Relaxed structures from a DFT study of these cases:
- butanoic acid adsorbed on methylated amorphous SiO2 (a model of SiOCH), with 2.8 Si-CH3 and 1.4 OH per nm²
- the reaction OH* + nPrCOOH → C4H7O2* + H2O (nPrCOOH = butanoic acid) on methylated amorphous SiO2 (a model of SiOCH), with 2.8 Si-CH3 and 1.4 OH per nm²
- the reaction nPrCOOH → C4H7O2* + H* (by O-H scission, opening one of the surface's Si-O bonds; nPrCOOH = butanoic acid) on methylated amorphous SiO2 (a model of SiOCH), with 2.8 Si-CH3 and 1.4 OH per nm²

They can include metastable forms and reference structures, such as a clean host or a free molecule. Learned potentials proposed many of the starting structures, and made any amorphous part.

A slab (C8H28O58Si29), relaxed in r2SCAN+rVV10 with the first 34 atoms held:
123
Lattice="12.0481 0 0 -0.1842 12.0409 0 0 0 32.5" pbc="T T F"
H 6.495 8.504 6
H 1.397 2.37 6.221
H 5.891 4.253 6.189
H 11.44 11.547 6.236
O 0.269 11.59 6.618
O 0.771 2.226 6.933
O 8.161 3.645 7.092
H 10.634 4.226 7.212
Si 6.606 3.958 7.436
Si 6.571 8.685 7.449
Si 0.771 0.764 7.654
O 7.192 10.182 7.744
H 2.94 4.14 7.884
Si 9.444 3.98 8.027
O 5.941 2.668 8.148
O 7.549 7.546 8.092
O 5.076 8.57 8.086
O 2.237 0.405 8.21
O 6.488 5.182 8.481
O 9.145 0.083 8.704
O 11.695 0.874 8.784
O 9.067 5.368 8.81
O 3.884 10.753 8.875
O 9.703 2.679 8.951
Si 7.654 6.183 8.968
Si 7.948 10.878 9
Si 3.326 0.06 9.346
Si 10.2 1.178 9.301
Si 4.285 9.267 9.312
O 8.806 9.659 9.647
O 2.968 8.441 9.835
O 6.863 11.426 10.101
O 5.329 9.28 10.562
O 2.308 11.819 10.685
Si 3.016 4.296 9.331
O 3.011 5.89 9.477
O 4.474 1.163 9.662
Si 5.368 2.513 9.671
O 4.384 3.744 9.991
O 1.802 3.589 10.145
O 7.307 6.462 10.515
Si 2.846 7.026 10.583
O 6.535 2.623 10.813
O 10.32 1.081 10.903
Si 9.203 9.482 11.215
O 1.401 6.8 11.289
O 11.725 3.249 11.534
O 10.677 10.033 11.494
O 4.129 7.039 11.59
Si 1.295 3.309 11.66
O 9.024 7.966 11.716
Si 7.092 11.467 11.714
Si 10.464 2.324 11.93
O 9.04 3.152 11.868
Si 7.682 7.086 11.949
Si 4.978 8.399 11.92
Si 7.579 2.411 12.041
Si 2.004 0.295 12.131
O 7.931 0.844 12.069
O 8.166 10.344 12.097
O 1.972 1.93 12.217
O 0.315 11.837 12.337
O 6.417 7.959 12.515
O 1.677 4.576 12.63
Si 1.147 6.122 12.748
O 5.856 11.271 12.742
Si 11.432 10.615 12.8
O 4.019 9.247 12.903
O 8.005 5.955 13.03
O 2.753 11.602 13.232
O 0.281 9.365 13.297
O 10.755 1.817 13.419
O 11.689 6.122 13.356
O 7.074 2.758 13.543
O 1.922 7.164 13.741
H 9.232 3.883 13.764
O 10.406 11.251 13.896
Si 3.343 10.278 13.956
Si 1.132 8.475 14.352
Si 5.965 11.257 14.401
Si 10.335 0.712 14.533
O 9.158 4.277 14.643
Si 8.495 5.77 14.574
H 7.028 9.107 14.693
H 8.254 10.368 14.724
O 6.231 0.731 14.931
O 8.781 1.02 14.857
Si 7.389 1.872 14.918
Si 11.29 6.482 14.935
O 9.701 6.812 14.95
O 2.282 9.473 14.883
H 2.411 3.73 14.977
C 7.246 10.116 15.045
O 4.505 10.768 14.966
H 3.862 2.736 15.054
H 3.969 4.477 15.31
H 6.219 5.479 15.422
O 0.056 7.848 15.384
C 3.357 3.595 15.505
H 11.453 4.157 15.738
C 7.092 6.059 15.722
H 6.819 7.116 15.699
O 1.772 0.307 15.917
H 0.08 0.66 15.889
O 11.176 0.904 15.883
H 0.858 5.11 16.12
C 11.815 5.131 16.068
H 7.213 10.118 16.138
H 3.826 11.901 16.296
C 7.21 2.785 16.497
H 6.316 3.408 16.494
C 2.514 0.977 16.618
H 8.075 3.398 16.731
H 7.343 5.805 16.753
O 3.774 0.632 16.853
H 1.131 2.531 16.939
C 3.135 3.387 16.998
H 11.442 5.313 17.079
H 7.086 2.036 17.283
C 2.13 2.265 17.285
H 4.081 3.156 17.491
H 2.755 4.304 17.457
H 2.073 2.078 18.362

A slab (C8H28O58Si29), relaxed in r2SCAN+rVV10 with the first 34 atoms held:
123
Lattice="12.0481 0 0 -0.1842 12.0409 0 0 0 32.5" pbc="T T F"
H 6.495 8.504 6
H 1.397 2.37 6.221
H 5.891 4.253 6.189
H 11.44 11.547 6.236
O 0.269 11.59 6.618
O 0.771 2.226 6.933
O 8.161 3.645 7.092
H 10.634 4.226 7.212
Si 6.606 3.958 7.436
Si 6.571 8.685 7.449
Si 0.771 0.764 7.654
O 7.192 10.182 7.744
H 2.94 4.14 7.884
Si 9.444 3.98 8.027
O 5.941 2.668 8.148
O 7.549 7.546 8.092
O 5.076 8.57 8.086
O 2.237 0.405 8.21
O 6.488 5.182 8.481
O 9.145 0.083 8.704
O 11.695 0.874 8.784
O 9.067 5.368 8.81
O 3.884 10.753 8.875
O 9.703 2.679 8.951
Si 7.654 6.183 8.968
Si 7.948 10.878 9
Si 3.326 0.06 9.346
Si 10.2 1.178 9.301
Si 4.285 9.267 9.312
O 8.806 9.659 9.647
O 2.968 8.441 9.835
O 6.863 11.426 10.101
O 5.329 9.28 10.562
O 2.308 11.819 10.685
Si 3.013 4.296 9.335
O 2.988 5.889 9.492
O 4.472 1.166 9.665
Si 5.368 2.517 9.673
O 4.387 3.751 9.988
O 1.808 3.577 10.151
O 7.301 6.466 10.514
Si 2.839 7.03 10.596
O 6.532 2.628 10.824
O 10.331 1.086 10.901
Si 9.209 9.476 11.209
O 1.403 6.813 11.323
O 11.732 3.263 11.544
O 10.693 10.014 11.464
O 4.13 7.041 11.593
Si 1.302 3.315 11.671
O 9.017 7.964 11.718
Si 7.103 11.465 11.713
Si 10.473 2.331 11.925
O 9.047 3.156 11.87
Si 4.965 8.41 11.923
Si 7.588 2.408 12.042
Si 7.667 7.095 11.95
Si 2.01 0.295 12.13
O 7.947 0.845 12.052
O 8.191 10.353 12.094
O 1.973 1.93 12.228
O 0.321 11.83 12.335
O 6.408 7.976 12.516
O 1.697 4.58 12.634
Si 1.163 6.122 12.782
Si 11.456 10.583 12.767
O 5.881 11.267 12.751
O 3.981 9.262 12.877
O 7.974 5.962 13.035
O 0.324 9.342 13.239
O 2.757 11.632 13.252
O 10.774 1.798 13.404
O 11.713 6.11 13.407
O 7.103 2.733 13.558
H 9.24 3.926 13.73
O 1.945 7.161 13.777
O 10.423 11.196 13.876
Si 3.361 10.297 13.967
Si 1.151 8.488 14.345
Si 5.99 11.225 14.416
Si 10.365 0.661 14.482
H 3.869 1.678 14.594
O 9.185 4.307 14.617
Si 8.499 5.793 14.57
H 3.034 4.092 14.695
H 7.051 9.072 14.701
H 8.286 10.324 14.713
O 8.819 0.957 14.83
Si 7.44 1.831 14.918
H 4.751 3.873 14.935
O 9.688 6.863 14.915
O 2.269 9.516 14.885
O 6.283 0.699 14.952
Si 11.279 6.53 14.963
C 7.279 10.082 15.044
O 4.542 10.731 14.953
C 3.774 3.695 15.393
O 0.045 7.91 15.37
C 3.574 2.193 15.514
H 6.243 5.47 15.475
O 1.201 2.547 15.657
O 11.308 0.82 15.786
H 11.848 1.654 15.796
C 2.156 1.791 15.76
C 7.121 6.052 15.756
H 6.838 7.106 15.758
H 11.252 4.309 16.024
H 1.07 0.287 16.12
O 2.026 0.5 16.071
H 7.255 10.088 16.137
H 0.771 5.097 16.191
C 11.741 5.263 16.204
H 4.2 1.745 16.291
C 7.345 2.744 16.506
H 6.479 3.404 16.548
H 3.773 5.499 16.604
H 8.241 3.326 16.703
C 3.672 4.42 16.729
H 7.404 5.785 16.776
H 2.708 4.229 17.204
H 11.47 5.621 17.201
H 7.232 1.996 17.295
H 4.45 4.089 17.423

A slab (C8H28O58Si29), relaxed in r2SCAN+rVV10 with the first 34 atoms held:
123
Lattice="12.0481 0 0 -0.1842 12.0409 0 0 0 32.5" pbc="T T F"
H 6.495 8.504 6
H 1.397 2.37 6.221
H 5.891 4.253 6.189
H 11.44 11.547 6.236
O 0.269 11.59 6.618
O 0.771 2.226 6.933
O 8.161 3.645 7.092
H 10.634 4.226 7.212
Si 6.606 3.958 7.436
Si 6.571 8.685 7.449
Si 0.771 0.764 7.654
O 7.192 10.182 7.744
H 2.94 4.14 7.884
Si 9.444 3.98 8.027
O 5.941 2.668 8.148
O 7.549 7.546 8.092
O 5.076 8.57 8.086
O 2.237 0.405 8.21
O 6.488 5.182 8.481
O 9.145 0.083 8.704
O 11.695 0.874 8.784
O 9.067 5.368 8.81
O 3.884 10.753 8.875
O 9.703 2.679 8.951
Si 7.654 6.183 8.968
Si 7.948 10.878 9
Si 3.326 0.06 9.346
Si 10.2 1.178 9.301
Si 4.285 9.267 9.312
O 8.806 9.659 9.647
O 2.968 8.441 9.835
O 6.863 11.426 10.101
O 5.329 9.28 10.562
O 2.308 11.819 10.685
Si 3.016 4.296 9.331
O 3.013 5.89 9.476
O 4.474 1.162 9.662
Si 5.368 2.513 9.671
O 4.384 3.744 9.991
O 1.802 3.591 10.144
O 7.307 6.461 10.515
Si 2.846 7.025 10.583
O 6.535 2.623 10.813
O 10.319 1.081 10.903
Si 9.203 9.483 11.215
O 1.401 6.798 11.286
O 11.725 3.249 11.533
O 10.676 10.034 11.495
O 4.129 7.039 11.59
Si 1.294 3.31 11.659
O 9.025 7.966 11.715
Si 7.091 11.467 11.714
Si 10.464 2.324 11.93
O 9.039 3.152 11.867
Si 7.684 7.086 11.949
Si 4.979 8.399 11.921
Si 7.579 2.411 12.041
Si 2.004 0.294 12.131
O 7.931 0.844 12.07
O 8.166 10.344 12.097
O 1.971 1.93 12.216
O 0.316 11.836 12.339
O 6.418 7.957 12.515
O 1.675 4.576 12.63
Si 1.146 6.123 12.746
O 5.856 11.272 12.743
Si 11.43 10.615 12.801
O 4.02 9.247 12.903
O 8.01 5.954 13.028
O 2.754 11.602 13.232
O 0.276 9.364 13.302
O 10.755 1.818 13.418
O 11.687 6.125 13.353
O 7.073 2.759 13.543
O 1.922 7.165 13.738
H 9.23 3.881 13.764
O 10.404 11.253 13.896
Si 3.344 10.278 13.956
Si 1.131 8.474 14.353
Si 5.965 11.258 14.401
Si 10.335 0.713 14.534
O 9.157 4.275 14.644
Si 8.495 5.769 14.574
H 7.034 9.11 14.692
H 8.255 10.375 14.726
O 6.232 0.733 14.931
O 8.782 1.023 14.858
Si 7.388 1.874 14.919
Si 11.292 6.478 14.935
O 2.282 9.473 14.882
H 3.858 2.707 15.048
H 2.386 3.67 14.962
O 9.702 6.808 14.955
C 7.248 10.119 15.046
O 4.505 10.768 14.966
H 3.931 4.455 15.269
H 6.218 5.468 15.408
O 0.059 7.843 15.387
C 3.338 3.564 15.486
H 11.461 4.149 15.719
C 7.083 6.058 15.712
H 6.801 7.112 15.674
O 1.772 0.303 15.926
H 0.081 0.659 15.892
O 11.177 0.904 15.883
H 0.865 5.101 16.104
C 11.822 5.12 16.057
H 7.215 10.12 16.138
H 3.826 11.891 16.304
C 7.21 2.787 16.498
H 6.317 3.412 16.497
C 2.515 0.968 16.631
H 8.077 3.397 16.733
H 7.327 5.816 16.747
O 3.775 0.619 16.865
H 1.129 2.516 16.971
C 3.13 3.381 16.984
H 11.453 5.291 17.071
H 7.085 2.036 17.282
C 2.136 2.256 17.3
H 2.746 4.303 17.43
H 4.082 3.166 17.473
H 2.102 2.078 18.379

A slab (C8H28O58Si29), relaxed in r2SCAN+rVV10 with the first 34 atoms held:
123
Lattice="12.0481 0 0 -0.1842 12.0409 0 0 0 32.5" pbc="T T F"
H 6.495 8.504 6
H 1.397 2.37 6.221
H 5.891 4.253 6.189
H 11.44 11.547 6.236
O 0.269 11.59 6.618
O 0.771 2.226 6.933
O 8.161 3.645 7.092
H 10.634 4.226 7.212
Si 6.606 3.958 7.436
Si 6.571 8.685 7.449
Si 0.771 0.764 7.654
O 7.192 10.182 7.744
H 2.94 4.14 7.884
Si 9.444 3.98 8.027
O 5.941 2.668 8.148
O 7.549 7.546 8.092
O 5.076 8.57 8.086
O 2.237 0.405 8.21
O 6.488 5.182 8.481
O 9.145 0.083 8.704
O 11.695 0.874 8.784
O 9.067 5.368 8.81
O 3.884 10.753 8.875
O 9.703 2.679 8.951
Si 7.654 6.183 8.968
Si 7.948 10.878 9
Si 3.326 0.06 9.346
Si 10.2 1.178 9.301
Si 4.285 9.267 9.312
O 8.806 9.659 9.647
O 2.968 8.441 9.835
O 6.863 11.426 10.101
O 5.329 9.28 10.562
O 2.308 11.819 10.685
Si 3.013 4.297 9.332
O 3.014 5.892 9.469
O 4.475 1.162 9.661
Si 5.366 2.514 9.67
O 4.382 3.743 9.99
O 1.799 3.601 10.153
O 7.313 6.461 10.518
Si 2.851 7.023 10.58
O 6.534 2.624 10.813
O 10.326 1.087 10.903
Si 9.207 9.485 11.213
O 1.409 6.791 11.29
O 10.68 10.041 11.486
O 11.73 3.253 11.553
O 4.138 7.033 11.582
Si 1.301 3.313 11.671
O 9.031 7.969 11.716
Si 7.097 11.469 11.713
Si 10.464 2.329 11.933
O 9.039 3.158 11.867
Si 4.98 8.395 11.918
Si 7.58 2.411 12.037
Si 7.689 7.089 11.951
Si 2.01 0.295 12.133
O 7.941 0.846 12.06
O 8.171 10.345 12.097
O 1.978 1.93 12.214
O 0.321 11.838 12.35
O 6.421 7.96 12.514
O 1.69 4.575 12.645
O 5.867 11.283 12.747
Si 1.16 6.122 12.754
Si 11.431 10.615 12.797
O 4.013 9.236 12.897
O 8.019 5.964 13.036
O 2.767 11.6 13.221
O 0.267 9.358 13.298
O 10.736 1.815 13.423
O 11.701 6.123 13.363
O 7.07 2.747 13.542
O 1.931 7.175 13.74
H 9.229 3.883 13.757
O 10.398 11.247 13.89
Si 3.355 10.279 13.951
Si 1.133 8.48 14.35
Si 5.963 11.256 14.407
Si 10.315 0.703 14.528
O 9.156 4.269 14.64
Si 8.507 5.769 14.58
H 7.025 9.117 14.725
H 8.262 10.367 14.711
O 8.757 0.992 14.853
Si 7.376 1.866 14.919
Si 11.31 6.473 14.945
O 2.27 9.497 14.878
O 6.197 0.739 14.95
O 9.719 6.797 14.97
O 4.514 10.754 14.956
C 7.258 10.131 15.053
H 6.222 5.498 15.422
O 0.07 7.847 15.393
C 7.104 6.062 15.728
H 6.845 7.122 15.716
O 1.809 0.593 15.815
H 0.076 0.756 15.85
H 11.402 4.164 15.797
O 11.152 0.893 15.883
H 4.119 0.672 16.044
H 0.891 5.023 16.025
C 11.851 5.12 16.067
H 7.24 10.153 16.146
C 7.223 2.778 16.501
H 6.329 3.402 16.521
H 8.093 3.39 16.718
H 7.352 5.794 16.755
C 2.411 0.696 16.871
O 3.737 0.782 16.935
H 11.582 5.352 17.1
H 7.116 2.027 17.288
H 2.235 10.11 17.466
H 0.036 11.322 17.681
C 1.743 0.704 18.214
H 1.033 1.535 18.221
C 1.733 10.215 18.43
C 0.809 11.425 18.445
H 1.171 9.297 18.605
H 2.489 0.871 18.991
H 2.503 10.294 19.201
H 0.292 11.498 19.405

A slab (C8H28O58Si29), relaxed in r2SCAN+rVV10 with the first 34 atoms held:
123
Lattice="12.0481 0 0 -0.1842 12.0409 0 0 0 32.5" pbc="T T F"
H 6.495 8.504 6
H 1.397 2.37 6.221
H 5.891 4.253 6.189
H 11.44 11.547 6.236
O 0.269 11.59 6.618
O 0.771 2.226 6.933
O 8.161 3.645 7.092
H 10.634 4.226 7.212
Si 6.606 3.958 7.436
Si 6.571 8.685 7.449
Si 0.771 0.764 7.654
O 7.192 10.182 7.744
H 2.94 4.14 7.884
Si 9.444 3.98 8.027
O 5.941 2.668 8.148
O 7.549 7.546 8.092
O 5.076 8.57 8.086
O 2.237 0.405 8.21
O 6.488 5.182 8.481
O 9.145 0.083 8.704
O 11.695 0.874 8.784
O 9.067 5.368 8.81
O 3.884 10.753 8.875
O 9.703 2.679 8.951
Si 7.654 6.183 8.968
Si 7.948 10.878 9
Si 3.326 0.06 9.346
Si 10.2 1.178 9.301
Si 4.285 9.267 9.312
O 8.806 9.659 9.647
O 2.968 8.441 9.835
O 6.863 11.426 10.101
O 5.329 9.28 10.562
O 2.308 11.819 10.685
Si 3.02 4.31 9.328
O 3.048 5.905 9.455
O 4.475 1.161 9.66
Si 5.367 2.512 9.671
O 4.375 3.736 9.994
O 1.788 3.654 10.156
O 7.307 6.468 10.515
Si 2.86 7.022 10.577
O 6.529 2.626 10.816
O 10.335 1.096 10.902
Si 9.206 9.486 11.213
O 1.416 6.759 11.277
O 10.681 10.045 11.477
O 11.728 3.276 11.552
O 4.133 7.039 11.594
Si 1.296 3.324 11.663
O 9.024 7.971 11.718
Si 7.098 11.471 11.714
O 9.036 3.168 11.845
Si 10.46 2.345 11.924
Si 4.972 8.408 11.922
Si 7.583 2.415 12.035
Si 7.68 7.094 11.951
Si 2.008 0.305 12.129
O 7.943 0.85 12.055
O 8.174 10.35 12.096
O 1.995 1.943 12.172
O 0.316 11.856 12.34
O 6.412 7.967 12.517
O 1.711 4.57 12.676
O 5.867 11.274 12.742
Si 1.159 6.13 12.755
Si 11.426 10.63 12.788
O 3.982 9.262 12.869
O 8.005 5.962 13.03
O 0.273 9.377 13.282
O 2.744 11.639 13.264
O 10.728 1.837 13.413
O 11.704 6.119 13.359
O 7.093 2.753 13.543
O 1.929 7.191 13.729
H 9.237 3.882 13.774
O 10.389 11.26 13.874
Si 3.354 10.294 13.955
H 2.737 3.841 14.171
Si 1.128 8.498 14.342
Si 5.972 11.246 14.406
Si 10.329 0.719 14.518
O 9.169 4.287 14.648
Si 8.499 5.778 14.574
H 7.071 9.113 14.67
H 8.278 10.389 14.742
O 6.228 0.727 14.929
O 8.774 0.992 14.861
Si 7.391 1.862 14.917
O 3.275 3.415 14.868
Si 11.298 6.486 14.938
O 9.709 6.818 14.942
O 2.263 9.514 14.877
O 4.529 10.732 14.95
C 7.27 10.118 15.043
O 1.383 2.256 15.086
C 2.54 2.446 15.42
H 6.229 5.463 15.43
O 0.058 7.861 15.373
H 0.041 1.328 15.698
H 11.501 4.164 15.736
C 7.093 6.063 15.719
H 6.8 7.114 15.675
O 11.218 0.903 15.841
H 4.091 1.133 15.865
C 11.828 5.145 16.078
H 7.22 10.099 16.134
H 0.87 5.142 16.161
C 3.301 1.643 16.426
H 1.847 0.067 16.508
C 7.217 2.779 16.495
H 6.307 3.381 16.5
H 8.069 3.415 16.712
H 7.348 5.835 16.754
H 3.824 2.341 17.088
H 11.426 5.315 17.08
C 2.445 0.658 17.207
H 7.127 2.033 17.287
H 2.926 11.992 17.709
H 0.88 2.066 17.759
C 1.543 1.338 18.23
H 0.914 0.612 18.744
H 2.138 1.864 18.98

A slab (C8H28O58Si29), relaxed in r2SCAN+rVV10 with the first 34 atoms held:
123
Lattice="12.0481 0 0 -0.1842 12.0409 0 0 0 32.5" pbc="T T F"
H 6.495 8.504 6
H 1.397 2.37 6.221
H 5.891 4.253 6.189
H 11.44 11.547 6.236
O 0.269 11.59 6.618
O 0.771 2.226 6.933
O 8.161 3.645 7.092
H 10.634 4.226 7.212
Si 6.606 3.958 7.436
Si 6.571 8.685 7.449
Si 0.771 0.764 7.654
O 7.192 10.182 7.744
H 2.94 4.14 7.884
Si 9.444 3.98 8.027
O 5.941 2.668 8.148
O 7.549 7.546 8.092
O 5.076 8.57 8.086
O 2.237 0.405 8.21
O 6.488 5.182 8.481
O 9.145 0.083 8.704
O 11.695 0.874 8.784
O 9.067 5.368 8.81
O 3.884 10.753 8.875
O 9.703 2.679 8.951
Si 7.654 6.183 8.968
Si 7.948 10.878 9
Si 3.326 0.06 9.346
Si 10.2 1.178 9.301
Si 4.285 9.267 9.312
O 8.806 9.659 9.647
O 2.968 8.441 9.835
O 6.863 11.426 10.101
O 5.329 9.28 10.562
O 2.308 11.819 10.685
Si 3.014 4.296 9.328
O 3.004 5.889 9.477
O 4.473 1.164 9.663
Si 5.368 2.516 9.672
O 4.38 3.744 9.992
O 1.795 3.584 10.13
O 7.301 6.464 10.515
Si 2.841 7.026 10.582
O 6.532 2.634 10.82
O 10.321 1.082 10.903
Si 9.199 9.479 11.214
O 1.391 6.805 11.28
O 11.717 3.259 11.528
O 10.679 10.02 11.481
Si 1.286 3.313 11.645
O 4.123 7.036 11.59
O 9.01 7.966 11.722
Si 7.091 11.467 11.716
Si 10.467 2.323 11.932
O 9.041 3.148 11.89
Si 4.961 8.405 11.919
Si 7.573 2.411 12.05
Si 7.664 7.091 11.954
Si 2.003 0.294 12.129
O 7.93 0.848 12.056
O 8.178 10.354 12.098
O 1.956 1.93 12.206
O 0.317 11.824 12.325
O 6.399 7.967 12.518
O 1.676 4.58 12.611
Si 1.144 6.128 12.741
O 5.865 11.27 12.75
Si 11.442 10.593 12.782
O 3.97 9.26 12.863
O 7.976 5.962 13.039
O 0.29 9.344 13.273
O 2.733 11.629 13.266
O 10.794 1.799 13.412
O 11.695 6.116 13.365
O 7.067 2.753 13.553
H 9.228 3.908 13.707
O 1.931 7.166 13.729
O 10.434 11.231 13.897
Si 3.353 10.287 13.958
H 3.768 2.473 14.149
Si 1.142 8.472 14.347
Si 5.969 11.245 14.418
Si 10.329 0.691 14.503
O 9.199 4.29 14.595
H 4.351 4.74 14.566
Si 8.506 5.771 14.571
H 7.036 9.097 14.734
H 8.268 10.352 14.712
O 8.781 0.987 14.801
H 2.636 4.725 14.818
O 6.24 0.721 14.946
Si 7.396 1.857 14.924
Si 11.288 6.489 14.942
O 9.7 6.832 14.93
O 2.263 9.504 14.88
H 1.437 2.51 15.035
O 4.525 10.726 14.95
C 7.265 10.114 15.056
C 3.58 2.8 15.174
C 3.568 4.322 15.212
O 0.061 7.856 15.378
H 6.309 5.323 15.526
H 2.329 1.106 15.661
C 2.271 2.199 15.671
H 11.483 4.167 15.745
H 6.743 7.028 15.681
H 4.407 2.428 15.78
C 7.125 6.007 15.755
H 0.024 0.783 15.923
O 11.12 0.898 15.896
C 11.777 5.152 16.106
H 7.251 10.142 16.148
H 0.809 5.176 16.268
C 7.334 2.737 16.526
C 3.798 4.899 16.579
H 2.052 2.515 16.695
H 6.425 3.319 16.674
H 8.204 3.369 16.683
O 3.323 6.164 16.672
H 7.43 5.835 16.789
H 11.302 5.311 17.078
H 7.338 1.954 17.29
O 4.36 4.354 17.497
H 3.554 6.481 17.557

A slab (C4H20O56Si29), relaxed in r2SCAN+rVV10 with the first 34 atoms held:
109
Lattice="12.0481 0 0 -0.1842 12.0409 0 0 0 32.5" pbc="T T F"
H 6.495 8.504 6
H 1.397 2.37 6.221
H 5.891 4.253 6.189
H 11.44 11.547 6.236
O 0.269 11.59 6.618
O 0.771 2.226 6.933
O 8.161 3.645 7.092
H 10.634 4.226 7.212
Si 6.606 3.958 7.436
Si 6.571 8.685 7.449
Si 0.771 0.764 7.654
O 7.192 10.182 7.744
H 2.94 4.14 7.884
Si 9.444 3.98 8.027
O 5.941 2.668 8.148
O 7.549 7.546 8.092
O 5.076 8.57 8.086
O 2.237 0.405 8.21
O 6.488 5.182 8.481
O 9.145 0.083 8.704
O 11.695 0.874 8.784
O 9.067 5.368 8.81
O 3.884 10.753 8.875
O 9.703 2.679 8.951
Si 7.654 6.183 8.968
Si 7.948 10.878 9
Si 3.326 0.06 9.346
Si 10.2 1.178 9.301
Si 4.285 9.267 9.312
O 8.806 9.659 9.647
O 2.968 8.441 9.835
O 6.863 11.426 10.101
O 5.329 9.28 10.562
O 2.308 11.819 10.685
Si 3.014 4.297 9.331
O 3.011 5.892 9.47
O 4.473 1.164 9.663
Si 5.367 2.515 9.67
O 4.383 3.744 9.99
O 1.801 3.596 10.151
O 7.306 6.465 10.516
Si 2.849 7.024 10.581
O 6.538 2.628 10.808
O 10.325 1.085 10.903
Si 9.2 9.482 11.212
O 1.408 6.793 11.291
O 11.729 3.255 11.548
O 10.679 10.032 11.477
O 4.135 7.032 11.583
Si 1.3 3.315 11.668
O 9.018 7.969 11.72
Si 7.091 11.468 11.715
Si 10.467 2.328 11.931
O 9.042 3.153 11.873
Si 4.968 8.401 11.918
Si 7.578 2.414 12.037
Si 7.674 7.092 11.952
Si 2.007 0.295 12.131
O 7.932 0.847 12.063
O 8.177 10.354 12.097
O 1.969 1.929 12.217
O 0.316 11.834 12.335
O 6.408 7.966 12.517
O 1.688 4.574 12.643
O 5.861 11.265 12.742
Si 1.158 6.121 12.754
Si 11.436 10.604 12.781
O 3.973 9.248 12.866
O 8 5.962 13.034
O 0.277 9.354 13.282
O 2.734 11.619 13.264
O 10.761 1.806 13.419
O 11.698 6.126 13.357
O 7.068 2.762 13.537
O 1.932 7.171 13.742
H 9.218 3.891 13.751
O 10.417 11.238 13.892
Si 3.353 10.279 13.956
Si 1.133 8.477 14.346
Si 5.962 11.25 14.409
Si 10.305 0.694 14.506
O 9.16 4.279 14.634
Si 8.497 5.774 14.576
H 7.057 9.119 14.708
H 8.274 10.386 14.723
O 8.765 1.015 14.836
O 6.215 0.733 14.924
Si 7.369 1.87 14.909
Si 11.297 6.481 14.936
O 2.258 9.504 14.88
O 4.529 10.714 14.948
O 9.707 6.81 14.952
C 7.27 10.133 15.05
H 6.222 5.481 15.428
O 0.057 7.856 15.38
H 11.457 4.161 15.738
C 7.095 6.062 15.726
H 6.821 7.118 15.699
O 11.119 0.879 15.892
H 11.997 0.502 15.968
H 0.874 5.095 16.103
C 11.831 5.13 16.064
H 7.24 10.14 16.142
C 7.224 2.776 16.495
H 6.324 3.391 16.524
H 8.09 3.396 16.708
H 7.347 5.813 16.757
H 11.473 5.313 17.079
H 7.13 2.021 17.279

A slab (C4H20O56Si29), relaxed in r2SCAN+rVV10 with the first 34 atoms held:
109
Lattice="12.0481 0 0 -0.1842 12.0409 0 0 0 32.5" pbc="T T F"
H 6.495 8.504 6
H 1.397 2.37 6.221
H 5.891 4.253 6.189
H 11.44 11.547 6.236
O 0.269 11.59 6.618
O 0.771 2.226 6.933
O 8.161 3.645 7.092
H 10.634 4.226 7.212
Si 6.606 3.958 7.436
Si 6.571 8.685 7.449
Si 0.771 0.764 7.654
O 7.192 10.182 7.744
H 2.94 4.14 7.884
Si 9.444 3.98 8.027
O 5.941 2.668 8.148
O 7.549 7.546 8.092
O 5.076 8.57 8.086
O 2.237 0.405 8.21
O 6.488 5.182 8.481
O 9.145 0.083 8.704
O 11.695 0.874 8.784
O 9.067 5.368 8.81
O 3.884 10.753 8.875
O 9.703 2.679 8.951
Si 7.654 6.183 8.968
Si 7.948 10.878 9
Si 3.326 0.06 9.346
Si 10.2 1.178 9.301
Si 4.285 9.267 9.312
O 8.806 9.659 9.647
O 2.968 8.441 9.835
O 6.863 11.426 10.101
O 5.329 9.28 10.562
O 2.308 11.819 10.685
Si 3.015 4.298 9.33
O 3.015 5.893 9.466
O 4.473 1.163 9.661
Si 5.365 2.514 9.669
O 4.382 3.744 9.99
O 1.801 3.6 10.151
O 7.307 6.462 10.517
Si 2.851 7.023 10.578
O 6.535 2.624 10.807
O 10.322 1.086 10.904
Si 9.203 9.481 11.213
O 1.408 6.792 11.284
O 11.725 3.259 11.542
O 10.68 10.027 11.483
O 4.136 7.032 11.582
Si 1.297 3.315 11.666
O 9.018 7.968 11.72
Si 7.091 11.466 11.714
Si 10.462 2.335 11.924
O 9.036 3.157 11.863
Si 4.968 8.402 11.919
Si 7.576 2.413 12.034
Si 7.674 7.09 11.952
Si 2.004 0.293 12.133
O 7.93 0.847 12.071
O 8.177 10.353 12.096
O 1.965 1.928 12.212
O 0.313 11.832 12.334
O 6.409 7.963 12.517
O 1.681 4.576 12.643
Si 1.155 6.125 12.747
O 5.86 11.261 12.739
Si 11.433 10.606 12.789
O 3.976 9.247 12.87
O 8.004 5.961 13.035
O 11.691 6.134 13.343
O 0.265 9.355 13.3
O 2.735 11.612 13.259
O 10.747 1.823 13.418
O 7.071 2.767 13.535
O 1.926 7.171 13.738
H 9.204 3.881 13.764
O 10.395 11.243 13.881
Si 3.351 10.278 13.96
Si 1.132 8.477 14.354
Si 5.961 11.245 14.405
Si 10.312 0.695 14.496
O 9.158 4.278 14.643
Si 8.495 5.775 14.578
H 7.06 9.119 14.702
H 8.277 10.386 14.718
O 6.222 0.729 14.916
O 8.776 1.039 14.856
Si 7.365 1.873 14.906
Si 11.299 6.478 14.925
O 2.265 9.494 14.883
O 4.53 10.713 14.948
O 9.71 6.805 14.956
C 7.273 10.133 15.045
H 6.222 5.484 15.438
O 0.063 7.839 15.388
H 11.536 4.136 15.587
C 7.095 6.069 15.728
H 6.817 7.124 15.692
O 11.249 0.773 15.814
C 11.833 5.092 16.017
H 0.871 5.107 16.131
H 7.243 10.139 16.137
H 11.156 1.544 16.375
C 7.19 2.785 16.488
H 6.279 3.384 16.499
H 8.038 3.427 16.711
H 7.351 5.831 16.761
H 11.392 5.179 17.013
H 7.096 2.035 17.276
